Relaxed structures: amorphous Zn58Ge23W19 oxide

A learned potential made each cell by melting and quenching, and DFT then relaxed it at 0 K.

A cell of the glass, with its volume free (Ge9O61W7Zn22), relaxed in r2SCAN+rVV10:
99
Lattice="10.7526 0 0 0 10.7526 0 0 0 10.7526" pbc="T T T"
O 10.697 5.045 0.042
Ge 4.791 1.217 0.186
Zn 0.149 7.009 0.179
O 7.468 5.558 0.267
O 2.117 6.778 0.27
O 5.745 10.567 0.495
Zn 0.056 10.133 0.612
O 6.755 8.074 0.732
O 5.426 2.746 0.778
Zn 9.004 4.537 0.753
O 3.24 0.997 0.991
Zn 2.192 2.638 1.12
W 6.139 6.373 1.071
O 8.131 1.132 1.328
O 4.114 8.721 1.289
Zn 8.518 8.701 1.544
Ge 2.781 7.625 1.612
O 9.806 7.363 1.664
O 0.443 2.494 1.997
O 1.719 8.948 2.166
Ge 5.03 3.428 2.346
O 5.822 4.981 2.324
Zn 5.825 9.453 2.261
Zn 3.356 10.399 2.382
O 3.287 3.537 2.513
O 10.293 10.29 2.474
O 8.889 4.225 2.657
O 3.244 6.349 2.798
O 5.86 7.377 2.921
O 7.589 9.563 2.97
Zn 8.626 0.403 3.202
W 10.41 3.256 3.376
O 0.407 5.025 3.441
Zn 10.221 6.77 3.405
O 6.029 2.642 3.565
Ge 0.763 9.685 3.611
O 2.055 0.197 3.728
Zn 2.359 4.723 3.763
O 4.859 10.376 3.754
O 9.108 2.079 3.972
Zn 7.573 3.636 4.043
Ge 4.625 6.687 3.976
O 8.532 6.895 4.487
O 0.517 8.157 4.462
Zn 5.297 1.26 4.645
Zn 7.563 8.588 4.651
O 0.823 2.876 4.794
O 5.165 5.331 4.886
O 3.637 7.827 4.897
O 3.493 2.053 4.954
O 8.681 10.156 5.204
O 0.356 0.049 5.278
Zn 4.505 9.431 5.455
W 2.154 1.073 5.565
O 8.541 4.193 5.639
O 2.34 5.273 5.645
Zn 1.878 7.238 5.575
Ge 8.746 5.923 5.914
O 6.133 8.465 6.03
O 3.043 10.452 6.349
O 6.04 1.194 6.449
Zn 0.908 4.194 6.415
O 10.438 5.968 6.401
Zn 4.121 5.061 6.486
W 9.718 10.612 6.615
O 1.637 1.986 7.02
O 9.245 1.478 7.076
O 7.678 6.397 7.227
O 4.536 3.361 7.307
Ge 6.206 7.35 7.401
O 1.666 8.084 7.352
Zn 8.893 3.372 7.505
O 8.765 9.345 7.614
O 4.755 6.446 7.762
O 0.43 10.314 7.767
W 5.793 2.255 7.875
Zn 0.228 6.893 7.984
O 7.091 3.45 8.073
O 10.695 3.697 8.114
O 1.748 5.644 8.609
W 2.015 9.422 8.661
Zn 1.054 1.634 8.866
O 6.694 8.275 8.898
O 2.51 0.318 9.037
O 7.333 1.027 9.141
O 3.647 8.632 9.126
O 4.753 1.501 9.212
Ge 8.477 8.595 9.176
Zn 3.362 6.581 9.303
O 9.644 7.296 9.313
Ge 0.868 4.392 9.49
O 1.862 3.062 10.028
O 10.436 0.931 10.148
O 1.01 9.007 10.092
O 8.758 3.056 10.234
Zn 5.246 8.997 10.224
W 8.602 1.298 10.391
O 8.786 9.702 10.52
O 4.781 6.219 10.716

A cell of the glass, with its volume free (Ge9O61W7Zn22), relaxed in r2SCAN+rVV10:
99
Lattice="10.8607 0 0 0 10.8607 0 0 0 10.8607" pbc="T T T"
O 2.218 4.029 0.228
O 7.521 2.393 0.527
Zn 2.316 5.812 0.831
O 8.594 7.972 0.82
O 3.67 8.962 0.832
O 0.552 6.821 0.898
O 8.22 5.27 1.174
Zn 9.957 9.522 1.343
W 7.319 6.843 1.448
Ge 6.886 10.127 1.359
O 3.742 1.988 1.468
O 5.893 0.54 2.02
Zn 7.997 3.515 2.005
O 6.257 8.598 2.038
Zn 4.243 7.714 2.135
O 8.458 10.393 2.126
O 5.387 6.154 2.311
O 0.681 9.058 2.317
O 2.579 6.808 2.613
Ge 0.833 7.179 2.639
O 2.399 0.292 2.785
O 9.458 2.502 2.829
O 1.213 2.689 2.75
O 0.298 5.199 2.75
W 2.967 2.139 3.025
O 6.396 3.694 3.105
O 3.514 3.957 3.244
O 7.761 6.94 3.335
Ge 5.068 4.822 3.449
Zn 8.946 0.762 3.545
W 10.689 3.749 3.626
Ge 1.192 10.2 3.614
Ge 5.754 0.586 3.777
Zn 6.848 8.457 4.112
O 4.476 1.684 4.181
O 0.014 7.302 4.202
O 10.568 0.007 4.271
O 9.053 4.46 4.326
O 5.403 9.803 4.313
O 7.25 1.22 4.511
Zn 9.169 6.441 4.615
Zn 7.411 3.443 4.706
O 1.978 9.307 4.87
O 2.108 1.602 4.967
O 5.122 5.29 5.114
O 0.63 3.725 5.198
O 8.212 9.225 5.364
Zn 3.855 9.284 5.352
Zn 1.299 7.708 5.875
Zn 9.96 10.146 6.002
O 3.344 7.569 6.177
O 6.078 7.827 6.182
O 6.774 3.279 6.478
O 8.665 6.314 6.516
O 3.979 10.836 6.533
W 2.786 1.28 6.589
Zn 7.203 1.312 6.597
Zn 4.93 4.024 6.553
O 9.206 0.919 6.739
Ge 7.281 8.975 6.828
Zn 0.434 4.431 6.997
O 0.51 6.297 6.966
O 10.679 8.714 7.018
Ge 4.727 7.085 7.09
O 3.643 2.749 7.153
Zn 7.94 4.68 7.284
O 6.558 10.484 7.324
O 9.599 3.634 7.492
Ge 9.872 7.195 7.52
O 1.48 0.668 7.633
O 5.029 5.548 7.864
Ge 9.371 2.014 8.106
O 8.233 8.311 8.131
O 1.365 3.65 8.517
O 4.741 8.149 8.57
O 7.672 1.891 8.672
Zn 5.875 10.853 9.04
O 7.612 4.477 9.243
O 9.936 6.712 9.25
O 10.455 1.616 9.385
O 1.798 8.913 9.417
Zn 0.715 10.815 9.358
O 5.305 1.821 9.522
O 4.056 10.413 9.613
Zn 5.003 5.79 9.824
Zn 8.49 9.064 9.838
W 3.502 8.653 9.931
W 6.657 3.026 9.993
W 1.023 3.071 10.146
Zn 9.206 5.22 10.212
Zn 0.297 7.876 10.212
O 3.368 6.759 10.301
O 10.279 9.654 10.304
O 1.795 1.379 10.438
O 6.982 10.1 10.486
Zn 3.721 1.255 10.559
O 5.423 4.132 10.688
O 10.371 3.814 10.782
O 6.312 6.862 10.822

A cell of the glass, with its volume free (Ge9O61W7Zn22), relaxed in r2SCAN+rVV10:
99
Lattice="10.7972 0 0 0 10.7972 0 0 0 10.7972" pbc="T T T"
O 0.627 1.059 0.205
O 0.01 5.782 0.246
O 2.691 5.633 0.301
O 8.755 0.688 0.487
Ge 4.654 3.204 0.504
Ge 3.268 9.09 0.511
O 6.371 9.824 0.594
O 5.83 7.03 0.737
O 5.715 1.866 0.784
W 9.996 1.907 0.861
O 1.672 8.48 0.863
W 7.094 8.219 1.006
O 1.026 3.405 1.127
O 8.638 6.897 1.245
W 1.326 5.107 1.352
Zn 5.132 0.271 1.878
O 7.703 4.472 1.868
O 3.926 3.847 1.956
O 4.22 9.278 1.972
Ge 1.129 8.855 2.498
O 9.613 2.259 2.619
O 10.272 8.528 2.584
O 7.208 8.575 2.735
O 1.414 10.614 2.689
O 10.597 5.414 2.767
Ge 8.82 5.528 2.761
O 3.754 1.106 3.015
Zn 7.468 2.878 3.019
O 2.229 5.294 3.038
O 6.662 1.102 3.114
O 4.958 6.362 3.233
W 4.201 4.824 3.595
O 2.238 8.073 3.614
Zn 4.288 8.219 3.597
Zn 7.246 10.231 3.824
W 2.24 0.807 4.01
O 1.184 2.197 4.035
O 5.559 3.682 3.991
O 8.399 6.685 4.099
O 8.571 4.299 4.302
Zn 5.29 1.713 4.412
Zn 9.708 8.185 4.36
Zn 10.149 2.911 4.488
Zn 0.917 5.738 4.481
O 5.516 9.673 4.626
O 8.843 9.857 4.764
O 3.478 5.082 5.225
O 3.556 1.647 5.368
O 1.902 10.421 5.37
O 0.231 7.253 5.469
O 0.417 4.222 5.609
Zn 1.974 8.285 5.554
O 3.98 7.88 5.675
W 8.013 5.737 5.8
O 6.552 1.505 5.921
O 9.579 1.572 5.931
O 6.27 5.744 5.941
Ge 5.041 9.195 6.227
Ge 9.212 10.683 6.239
Zn 4.453 6.213 6.607
O 8.499 7.215 6.784
O 8.537 4.474 6.914
Ge 3.391 1.581 7.104
O 4.462 10.639 7.14
Ge 1.114 4.051 7.195
O 10.315 9.731 7.166
O 2.712 3.326 7.258
O 7.76 10.486 7.307
Zn 9.212 2.752 7.398
Zn 10.671 7.586 7.395
O 1.905 8.333 7.519
Zn 1.335 10.142 7.542
O 5.802 8.416 7.62
W 6.492 1.214 7.685
O 4.887 2.263 7.892
O 0.992 5.544 8.133
Zn 7.68 8.58 8.131
O 2.176 0.891 8.153
O 0.073 3.084 8.268
O 3.981 5.838 8.407
O 7.649 2.295 8.488
Zn 3.97 3.967 8.662
Zn 2.268 6.954 8.813
Zn 4.601 9.618 8.981
O 6.081 0.103 9.108
O 10.635 7.743 9.318
Zn 10.337 4.593 9.397
O 8.646 5.627 9.545
O 3.765 8.056 9.94
Zn 2.289 1.28 10.112
O 8.091 8.294 10.071
O 3.352 2.888 10.178
Zn 4.546 6.21 10.305
Ge 9.457 7.008 10.35
O 5.594 4.428 10.4
O 3.519 10.613 10.481
Zn 6.996 0.748 10.668
O 9.363 3.259 10.668
Zn 7.533 4.601 10.727
